Relaxed surfaces of Pd3Au7 (C2/m)

Miller indices refer to the conventional cell with roughly a = 9.8 Å, b = 5.7 Å, c = 12.3 Å, beta = 105.5°. A slab's termination, or an adsorbate's site, needn't be the most stable one. Unless it was free, the lattice is the bulk crystal's, which may come from another functional.

A (001) slab (14 Au and 6 Pd atoms), relaxed in RPBE:
20
Lattice="5.7943 0 0 -2.8425 5.0492 0 0 0 23.9288" pbc="T T F"
Au 0.064 1.649 7.135
Au -1.36 4.183 7.137
Au 1.546 4.184 7.135
Pd 2.967 1.653 7.229
Au -1.398 2.512 9.602
Au 1.521 2.498 9.574
Pd -2.811 5.031 9.572
Au 0.077 5.036 9.602
Au 0.098 1.636 11.964
Pd 2.996 1.636 11.964
Pd -1.323 4.161 11.964
Au 1.574 4.161 11.964
Au 1.595 0.761 14.327
Au 3.072 3.286 14.327
Au 4.47 0.774 14.354
Pd 0.165 3.291 14.357
Pd 3.024 1.62 16.7
Au 0.133 1.623 16.793
Au -1.285 4.139 16.792
Au 1.603 4.137 16.793

A (001) slab with O added as an adsorbate (42 Au, 1 O and 18 Pd atoms), relaxed in RPBE with the first 36 atoms held:
61
Lattice="-8.6368 5.0492 0 -0.1094 -10.0984 0 0 0 23.9288" pbc="T T F"
Au -4.358 -5.914 5.885
Au -1.47 -5.916 5.887
Au -8.682 -3.4 5.885
Au -2.888 -3.4 5.885
Au -7.2 -0.865 5.885
Au -4.312 -0.866 5.887
Au -1.406 -0.865 5.885
Au -5.73 1.649 5.885
Au -7.155 4.183 5.887
Pd -5.779 -3.396 5.979
Pd -8.622 1.653 5.979
Pd -2.827 1.653 5.979
Pd -2.92 -5.068 8.322
Au -7.226 -2.551 8.324
Au -1.431 -2.551 8.324
Pd -5.763 -0.019 8.322
Au -4.274 2.498 8.324
Pd -8.605 5.031 8.322
Au -1.508 -7.587 8.352
Au -5.827 -5.063 8.352
Au -4.35 -2.537 8.352
Au -8.669 -0.014 8.352
Au -2.875 -0.014 8.352
Au -7.193 2.512 8.352
Au -4.329 -5.938 10.714
Pd -1.432 -5.938 10.714
Au -8.648 -3.413 10.714
Pd -5.751 -3.413 10.714
Au -2.854 -3.413 10.714
Au -7.172 -0.888 10.714
Pd -4.275 -0.888 10.714
Au -1.378 -0.888 10.714
Pd -8.593 1.636 10.714
Au -5.696 1.636 10.714
Pd -2.799 1.636 10.714
Pd -7.117 4.161 10.714
Au -1.413 -9.317 13.136
Pd -5.729 -6.8 13.088
Au -2.827 -6.816 13.068
Au -7.154 -4.277 13.089
Au -4.287 -4.269 13.127
Au -1.351 -4.291 13.068
Pd -8.569 -1.765 13.13
Au -5.686 -1.767 13.089
Pd -2.789 -1.77 13.088
Au -7.114 0.752 13.136
Au -4.196 0.757 13.061
Au -8.513 3.285 13.061
Pd -2.816 1.623 15.439
Pd -8.59 1.658 15.439
Au -4.299 -5.962 15.541
Au -1.421 -5.944 15.513
Pd -5.688 -3.449 15.507
Au -2.817 -3.427 15.541
Au -4.224 -0.891 15.507
Au -1.392 -0.941 15.533
Au -5.657 1.675 15.533
Au -7.09 4.118 15.507
Au -0.13 -8.558 15.639
Au -7.147 -0.737 15.64
O -7.11 -2.618 16.695

A (001) slab with O added as an adsorbate (42 Au, 1 O and 18 Pd atoms), relaxed in RPBE with the first 36 atoms held:
61
Lattice="-8.6368 5.0492 0 -0.1094 -10.0984 0 0 0 23.9288" pbc="T T F"
Au -4.358 -5.914 5.885
Au -1.47 -5.916 5.887
Au -8.682 -3.4 5.885
Au -2.888 -3.4 5.885
Au -7.2 -0.865 5.885
Au -4.312 -0.866 5.887
Au -1.406 -0.865 5.885
Au -5.73 1.649 5.885
Au -7.155 4.183 5.887
Pd -5.779 -3.396 5.979
Pd -8.622 1.653 5.979
Pd -2.827 1.653 5.979
Pd -2.92 -5.068 8.322
Au -7.226 -2.551 8.324
Au -1.431 -2.551 8.324
Pd -5.763 -0.019 8.322
Au -4.274 2.498 8.324
Pd -8.605 5.031 8.322
Au -1.508 -7.587 8.352
Au -5.827 -5.063 8.352
Au -4.35 -2.537 8.352
Au -8.669 -0.014 8.352
Au -2.875 -0.014 8.352
Au -7.193 2.512 8.352
Au -4.329 -5.938 10.714
Pd -1.432 -5.938 10.714
Au -8.648 -3.413 10.714
Pd -5.751 -3.413 10.714
Au -2.854 -3.413 10.714
Au -7.172 -0.888 10.714
Pd -4.275 -0.888 10.714
Au -1.378 -0.888 10.714
Pd -8.593 1.636 10.714
Au -5.696 1.636 10.714
Pd -2.799 1.636 10.714
Pd -7.117 4.161 10.714
Au -2.828 -6.83 13.085
Au -7.172 -4.285 13.098
Au -4.279 -4.281 13.088
Au -1.351 -4.292 13.057
Pd -8.582 -1.78 13.13
Au -5.668 -1.766 13.057
Pd -2.768 -1.747 13.13
Au -7.115 0.779 13.088
Au -4.182 0.766 13.085
Au -1.314 0.768 13.141
Au -8.53 3.303 13.098
Pd -5.63 3.291 13.092
Pd -5.697 -3.415 15.426
Pd -8.565 1.591 15.426
Au -4.314 -5.958 15.523
Au -1.392 -5.928 15.527
Au -2.838 -3.47 15.523
Au -7.114 -0.874 15.523
Au -4.263 -0.928 15.527
Au -5.67 1.633 15.523
Pd -2.788 1.63 15.535
Au -7.067 4.132 15.531
Au -8.473 -3.328 15.714
Au -1.366 -1.083 15.714
O -1.396 0.816 16.757

A (001) slab with O2H added as an adsorbate (42 Au, 1 H, 2 O and 18 Pd atoms), relaxed in RPBE with the first 36 atoms held:
63
Lattice="-8.6368 5.0492 0 -0.1094 -10.0984 0 0 0 23.9288" pbc="T T F"
Au -4.358 -5.914 5.885
Au -1.47 -5.916 5.887
Au -8.682 -3.4 5.885
Au -2.888 -3.4 5.885
Au -7.2 -0.865 5.885
Au -4.312 -0.866 5.887
Au -1.406 -0.865 5.885
Au -5.73 1.649 5.885
Au -7.155 4.183 5.887
Pd -5.779 -3.396 5.979
Pd -8.622 1.653 5.979
Pd -2.827 1.653 5.979
Pd -2.92 -5.068 8.322
Au -7.226 -2.551 8.324
Au -1.431 -2.551 8.324
Pd -5.763 -0.019 8.322
Au -4.274 2.498 8.324
Pd -8.605 5.031 8.322
Au -1.508 -7.587 8.352
Au -5.827 -5.063 8.352
Au -4.35 -2.537 8.352
Au -8.669 -0.014 8.352
Au -2.875 -0.014 8.352
Au -7.193 2.512 8.352
Au -4.329 -5.938 10.714
Pd -1.432 -5.938 10.714
Au -8.648 -3.413 10.714
Pd -5.751 -3.413 10.714
Au -2.854 -3.413 10.714
Au -7.172 -0.888 10.714
Pd -4.275 -0.888 10.714
Au -1.378 -0.888 10.714
Pd -8.593 1.636 10.714
Au -5.696 1.636 10.714
Pd -2.799 1.636 10.714
Pd -7.117 4.161 10.714
Au -1.444 -9.317 13.133
Au -2.835 -6.836 13.109
Au -7.154 -4.289 13.072
Au -4.274 -4.277 13.097
Au -1.36 -4.291 13.069
Pd -8.584 -1.762 13.097
Au -5.673 -1.758 13.071
Pd -2.787 -1.753 13.096
Au -7.117 0.773 13.095
Au -4.179 0.774 13.106
Au -8.517 3.289 13.069
Pd -5.624 3.289 13.095
Pd -5.723 -3.425 15.443
Pd -8.564 1.617 15.443
Au -4.315 -5.942 15.53
Au -1.384 -5.944 15.528
Au -8.594 -3.423 15.536
Au -2.821 -3.428 15.539
Au -7.144 -0.91 15.542
Au -4.245 -0.927 15.538
Au -1.342 -0.935 15.529
Au -5.682 1.624 15.529
Au -7.081 4.139 15.54
Pd -2.775 1.612 15.657
O -2.625 1.445 17.673
O -3.377 -7.602 18.401
H -4.133 2.09 18.62
